Crystal record: Al2GaPO7 (Cm)

Al2GaPO7 was derived from Al3PO7 (R3m; itself a constructed crystal) by replacing 33.3% of the Al by Ga in an ordered pattern.

r2SCAN: meta-GGA DFT (our DFT code), gave the structure
HSE06: hybrid DFT (VASP), at the r2SCAN geometry
PBEsol: plane-wave DFT (our DFT code), relaxed for itself

Computing times, on virtual CPUs of a shared AMD EPYC server
Method | k-points | One run
r2SCAN (our DFT code) | 6×6×6 | 77 s on 1 CPU
PBEsol (our DFT code) | 6×6×6 | 51 s on 1 CPU
r2SCAN+D4 (our DFT code) | 6×6×6 | 40 s on 1 CPU
HSE06 (VASP) | 3×3×3 | not given
DD-RSH-CAM (our DFT code) | 3×3×3 | 51 s on 1 CPU
HSE06+BSE (VASP) | 7×7×7 | not given
One run is the wall time to compute the 11-atom cell from scratch, at fixed geometry with those k-points, plus any analysis of its bands, orbitals and charges, which differs between methods. One run of DD-RSH-CAM (our DFT code) leaves out the run for its permittivity. The time of a method with +BSE in its name includes its semilocal bands and screening, but not the run whose gap it borrows.

The formation energy's elemental references include orthorhombic P.

The crystal is monoclinic, Cm (No. 8), with a = 6.336 Å, b = 7.687 Å, c = 5.020 Å, β = 110.2°. Its sites are O 2a (0.176, 0, 0.174), 2a (0.026, 0, 0.653), 4b (0.331, 0.306, 0.015), 2a (0.579, 0, 0.255), 4b (0.427, 0.164, 0.585); Ga 2a (0.874, 0, 0.262); Al 4b (0.062, 0.193, 0.875); P 2a (0.416, 0, 0.415). Al has 5 O at 1.79 to 2.06 Å; Ga has 5 O at 1.86 to 2.11 Å; P has 4 O at 1.51 to 1.58 Å.

At 0 K, r2SCAN finds no imaginary vibration at the zone centre.

Property | r2SCAN | HSE06 | PBEsol
Band gap (eV) | 5.44 | 6.65 | 4.54
Formation energy (eV/atom) | −2.767 | n/a | −2.586
Volume per atom (Å³) | 10.43 | n/a | 10.50
Mean static permittivity | 7.6 | n/a | 8.1
Bulk modulus (GPa) | n/a | n/a | 172
Harmonic-mean electron mass (m_e) | 0.434 | n/a | 0.420

In r2SCAN the valence edge is mainly O p; the conduction edge is mainly Ga s and O s. The hybrid DD-RSH-CAM in our DFT code disagrees on the band gap, giving 9.07 eV. Excitons were added by the Bethe-Salpeter equation (HSE06+BSE, in VASP), on PBEsol bands moved rigidly to the gap of HSE06. In tests, such excitons' binding energies lay up to 35% above those of published calculations. The ions are held still. In a polar crystal their screening weakens the real binding, at times severalfold if it is well under 1 eV. The equation's k-mesh and limited bands can put its refractive index 5% off, or 10% near the absorption edge. HSE06's gap is often 1 to 3 eV too narrow in a wide-gap crystal, and about 1 eV in a thin film, which puts the excitons too low by as much, and an index up to 15% too high. In HSE06+BSE, the lowest direct exciton's binding energy is 0.60 eV, the lowest bright exciton's energy is 6.10 eV and the mean refractive index at 589 nm is 1.75. The binding energy counts from the smallest direct gap, and that exciton is bright.